Relaxed structures: I4/mmm BaO2(001) on C2/m Ga2O3(100)

5 cells of BaO2(001) on 4 of Ga2O3(100), with [2-10] along [021]; the film is strained by +1.4% and −3.1% in the plane and +0.7% along its normal. The learned potential PET-MAD placed the film on the substrate, for up to three pairs of terminations. DFT then relaxed up to 6 Å on each side of the interface, with the rest of the substrate held and the rest of the film rigid, and the same atoms of each slab alone.

The interface (30 Ba, 64 Ga and 156 O atoms), relaxed in r2SCAN+rVV10:
250
Lattice="6.0793 5.807 0 -6.0793 5.807 0 0 0 56" pbc="T T F"
O -4.56 4.522 6.59
O -1.52 4.522 6.59
O 1.52 4.522 6.59
O 4.559 4.522 6.59
O -4.562 7.026 6.572
O -1.522 7.026 6.572
O 1.518 7.026 6.572
O 4.557 7.026 6.572
Ga -3.042 5.777 6.849
Ga -0.002 5.777 6.849
Ga 3.038 5.777 6.849
Ga -0.002 11.584 6.849
Ga -1.52 2.866 7.45
Ga 1.519 2.866 7.45
Ga -1.52 8.673 7.45
Ga 1.519 8.673 7.45
O 0 2.854 8.511
O -3.04 8.661 8.511
O 0 8.661 8.511
O 3.039 8.661 8.511
O -3.04 5.8 8.74
O 0 5.8 8.74
O 3.04 5.8 8.74
O 0 11.607 8.74
Ga -4.559 5.769 9.754
Ga -1.52 5.769 9.754
Ga 1.52 5.769 9.754
Ga 4.559 5.769 9.754
Ga -3.042 2.958 10.46
Ga -0.002 2.958 10.46
Ga 3.038 2.958 10.46
Ga -0.002 8.765 10.46
O -1.522 4.153 10.595
O 1.518 4.153 10.595
O -1.522 9.96 10.595
O 1.518 9.96 10.595
O -1.521 1.573 10.665
O 1.519 1.573 10.665
O -1.521 7.38 10.665
O 1.519 7.38 10.665
O 0 2.749 12.484
O -3.04 8.556 12.484
O 0 8.556 12.484
O 3.04 8.556 12.484
O 0 0.141 12.572
O -3.04 5.948 12.572
O 0 5.948 12.572
O 3.04 5.948 12.572
Ga -4.559 7.16 12.652
Ga -1.52 7.16 12.652
Ga 1.52 7.16 12.652
Ga 4.559 7.16 12.652
Ga -3.04 4.341 13.459
Ga 0 4.341 13.459
Ga 3.04 4.341 13.459
Ga 0 10.148 13.459
O -1.52 4.299 14.498
O 1.52 4.299 14.498
O -1.52 10.106 14.498
O 1.52 10.106 14.498
O -1.52 1.485 14.582
O 1.52 1.485 14.582
O -1.52 7.292 14.582
O 1.52 7.292 14.582
Ga 0 1.442 15.621
Ga -3.04 7.249 15.621
Ga 0 7.249 15.621
Ga 3.04 7.249 15.621
Ga -4.559 4.431 16.428
Ga -1.52 4.431 16.428
Ga 1.52 4.431 16.428
Ga 4.559 4.431 16.428
O -3.04 5.643 16.508
O 0 5.643 16.508
O 3.04 5.643 16.508
O 0 11.45 16.508
O -3.04 3.035 16.596
O 0 3.035 16.596
O 3.04 3.035 16.596
O 0 8.842 16.596
O -1.52 4.206 18.425
O 1.52 4.206 18.425
O -1.52 10.013 18.425
O 1.52 10.013 18.425
O -1.52 1.599 18.513
O 1.52 1.599 18.513
O -1.52 7.405 18.513
O 1.52 7.405 18.513
Ga 0 2.811 18.593
Ga -3.04 8.618 18.593
Ga 0 8.618 18.593
Ga 3.04 8.618 18.593
Ga -4.559 5.799 19.401
Ga -1.52 5.799 19.401
Ga 1.52 5.799 19.401
Ga 4.559 5.799 19.401
O -3.04 5.756 20.439
O 0 5.756 20.439
O 3.04 5.756 20.439
O 0 11.563 20.439
O -3.04 2.943 20.523
O 0 2.943 20.523
O 3.04 2.943 20.523
O 0 8.749 20.523
Ga -1.52 2.9 21.562
Ga 1.52 2.9 21.562
Ga -1.52 8.707 21.562
Ga 1.52 8.707 21.562
Ga 0 0.081 22.37
Ga -3.04 5.888 22.37
Ga 0 5.888 22.37
Ga 3.04 5.888 22.37
O -4.559 7.1 22.45
O -1.52 7.1 22.45
O 1.52 7.1 22.45
O 4.559 7.1 22.45
O -4.559 4.492 22.538
O -1.52 4.492 22.538
O 1.52 4.492 22.538
O 4.559 4.492 22.538
O -3.032 5.647 24.345
O -0.018 3.076 24.42
O 3.03 3.101 24.405
O 0.013 5.671 24.362
O 3.026 5.684 24.376
O 0.016 8.884 24.446
O -0.013 11.466 24.356
O -3.031 3.05 24.457
Ga 1.504 4.287 24.548
Ga -1.521 10.088 24.53
Ga 1.536 10.07 24.537
Ga -1.522 4.271 24.556
Ga -3.037 7.28 25.212
Ga -0.059 1.466 25.273
Ga 0.058 7.269 25.308
Ga 3.026 7.265 25.371
O -4.571 7.227 26.202
O -1.517 7.247 26.224
O 4.555 7.229 26.382
O 1.521 7.256 26.421
O -4.53 4.358 26.479
O -1.504 4.355 26.507
O 1.482 4.405 26.493
O 4.536 4.404 26.461
Ga 3.015 4.394 27.51
Ga -0.001 10.17 27.461
Ga -3.023 4.341 27.552
Ga -0.008 4.365 27.599
Ga -4.545 7.231 28.061
Ga -1.548 7.309 28.09
O -3.02 6.028 28.337
Ga 4.589 7.207 28.322
O -3.078 8.518 28.279
O 0.052 0.155 28.397
O 0.045 2.678 28.421
Ga 1.483 7.297 28.404
O -0.063 8.575 28.401
O -0.072 6.028 28.468
O 3.005 5.964 28.527
O 3.088 8.546 28.53
O 4.913 6.528 30.641
O 1.082 7.719 30.55
O 0.008 4.184 30.813
O -3.667 5.419 30.799
O -2.43 8.772 30.772
Ba -2.45 3.108 31.446
Ba 2.469 5.292 31.409
Ba -0.009 10.013 31.364
Ba -1.219 6.473 31.529
Ba 1.2 1.9 31.561
O 1.33 7.582 32.019
O 4.779 6.628 32.124
O 0.008 4.215 32.296
O -3.736 5.321 32.281
O -2.358 8.847 32.256
O -2.46 3.022 34.146
O 2.42 5.368 34.143
O -0.018 9.994 34.141
O 1.194 1.867 34.154
O -1.22 6.525 34.151
Ba -0.016 4.194 34.902
Ba -3.67 5.351 34.896
Ba 4.842 6.513 34.877
Ba 1.201 7.679 34.882
Ba -2.444 8.843 34.89
O 1.197 1.87 35.627
O -2.45 3.031 35.627
O 2.413 5.354 35.627
O -1.234 6.515 35.627
O -0.019 10 35.627
O -0.018 4.193 37.565
O -3.666 5.354 37.565
O 4.845 6.515 37.565
O 1.198 7.677 37.565
O -2.45 8.838 37.565
Ba 1.198 1.871 38.311
Ba -2.45 3.032 38.311
Ba 2.413 5.355 38.311
Ba -1.234 6.516 38.311
Ba -0.018 10 38.311
O -0.018 4.193 39.057
O -3.666 5.354 39.057
O 4.845 6.515 39.057
O 1.197 7.677 39.057
O -2.45 8.838 39.057
O 1.198 1.87 40.995
O -2.45 3.031 40.995
O 2.414 5.354 40.995
O -1.234 6.515 40.995
O -0.018 9.999 40.995
Ba -0.018 4.193 41.741
Ba -3.666 5.355 41.741
Ba 4.845 6.516 41.741
Ba 1.198 7.678 41.741
Ba -2.45 8.839 41.741
O 1.197 1.87 42.487
O -2.45 3.031 42.487
O 2.413 5.354 42.487
O -1.234 6.515 42.487
O -0.019 10 42.487
O -0.018 4.193 44.425
O -3.666 5.354 44.425
O 4.845 6.515 44.425
O 1.198 7.677 44.425
O -2.45 8.838 44.425
Ba 1.192 1.866 45.159
Ba -2.455 3.027 45.159
Ba 2.408 5.35 45.159
Ba -1.24 6.511 45.159
Ba -0.024 9.995 45.159
O -0.021 4.194 45.905
O -3.669 5.355 45.905
O 4.843 6.517 45.905
O 1.195 7.678 45.905
O -2.453 8.839 45.905
O 1.194 1.864 47.82
O -2.454 3.025 47.82
O 2.41 5.348 47.82
O -1.238 6.509 47.82
O -0.022 9.993 47.82
Ba -0.024 4.182 48.556
Ba -3.671 5.343 48.556
Ba 4.84 6.505 48.556
Ba 1.192 7.666 48.556
Ba -2.455 8.828 48.556
O 1.195 1.862 49.314
O -2.453 3.023 49.314
O 2.411 5.346 49.314
O -1.237 6.507 49.314
O -0.021 9.991 49.314

The strained slab of I4/mmm BaO2(001) alone (30 Ba and 60 O atoms), relaxed in r2SCAN+rVV10:
90
Lattice="6.0793 5.807 0 -6.0793 5.807 0 0 0 32" pbc="T T F"
O -0.072 4.177 6.699
O -3.72 5.338 6.699
O 4.791 6.5 6.699
O 1.144 7.661 6.699
O -2.504 8.822 6.699
Ba 1.143 1.853 7.47
Ba -2.504 3.015 7.47
Ba 2.359 5.338 7.47
Ba -1.288 6.499 7.47
Ba -0.072 9.983 7.47
O -0.072 4.177 8.188
O -3.72 5.338 8.188
O 4.791 6.5 8.188
O 1.144 7.661 8.188
O -2.504 8.823 8.188
O 1.145 1.858 10.121
O -2.503 3.019 10.121
O 2.361 5.342 10.121
O -1.287 6.503 10.121
O -0.071 9.988 10.121
Ba -0.071 4.18 10.859
Ba -3.719 5.341 10.859
Ba 4.792 6.503 10.859
Ba 1.145 7.664 10.859
Ba -2.503 8.825 10.859
O 1.146 1.858 11.601
O -2.502 3.019 11.601
O 2.362 5.342 11.601
O -1.286 6.504 11.601
O -0.07 9.988 11.601
O -0.07 4.181 13.539
O -3.717 5.342 13.539
O 4.794 6.504 13.539
O 1.146 7.665 13.539
O -2.501 8.826 13.539
Ba 1.146 1.859 14.285
Ba -2.502 3.02 14.285
Ba 2.362 5.343 14.285
Ba -1.286 6.505 14.285
Ba -0.07 9.989 14.285
O -0.07 4.181 15.031
O -3.718 5.342 15.031
O 4.793 6.504 15.031
O 1.146 7.665 15.031
O -2.502 8.826 15.031
O 1.146 1.858 16.969
O -2.501 3.019 16.969
O 2.362 5.342 16.969
O -1.285 6.504 16.969
O -0.07 9.988 16.969
Ba -0.07 4.182 17.715
Ba -3.717 5.343 17.715
Ba 4.794 6.505 17.715
Ba 1.146 7.666 17.715
Ba -2.502 8.827 17.715
O 1.146 1.858 18.461
O -2.502 3.019 18.461
O 2.362 5.342 18.461
O -1.286 6.504 18.461
O -0.07 9.988 18.461
O -0.07 4.181 20.399
O -3.717 5.342 20.399
O 4.794 6.504 20.399
O 1.146 7.665 20.399
O -2.501 8.826 20.399
Ba 1.141 1.854 21.132
Ba -2.507 3.015 21.132
Ba 2.356 5.338 21.132
Ba -1.291 6.5 21.132
Ba -0.075 9.984 21.132
O -0.073 4.182 21.878
O -3.72 5.343 21.878
O 4.791 6.505 21.878
O 1.143 7.666 21.878
O -2.504 8.828 21.878
O 1.142 1.852 23.794
O -2.505 3.013 23.794
O 2.358 5.336 23.794
O -1.289 6.497 23.794
O -0.073 9.982 23.794
Ba -0.075 4.17 24.529
Ba -3.723 5.332 24.529
Ba 4.788 6.493 24.529
Ba 1.141 7.655 24.529
Ba -2.507 8.816 24.529
O 1.143 1.85 25.288
O -2.505 3.011 25.288
O 2.359 5.334 25.288
O -1.289 6.495 25.288
O -0.073 9.98 25.288
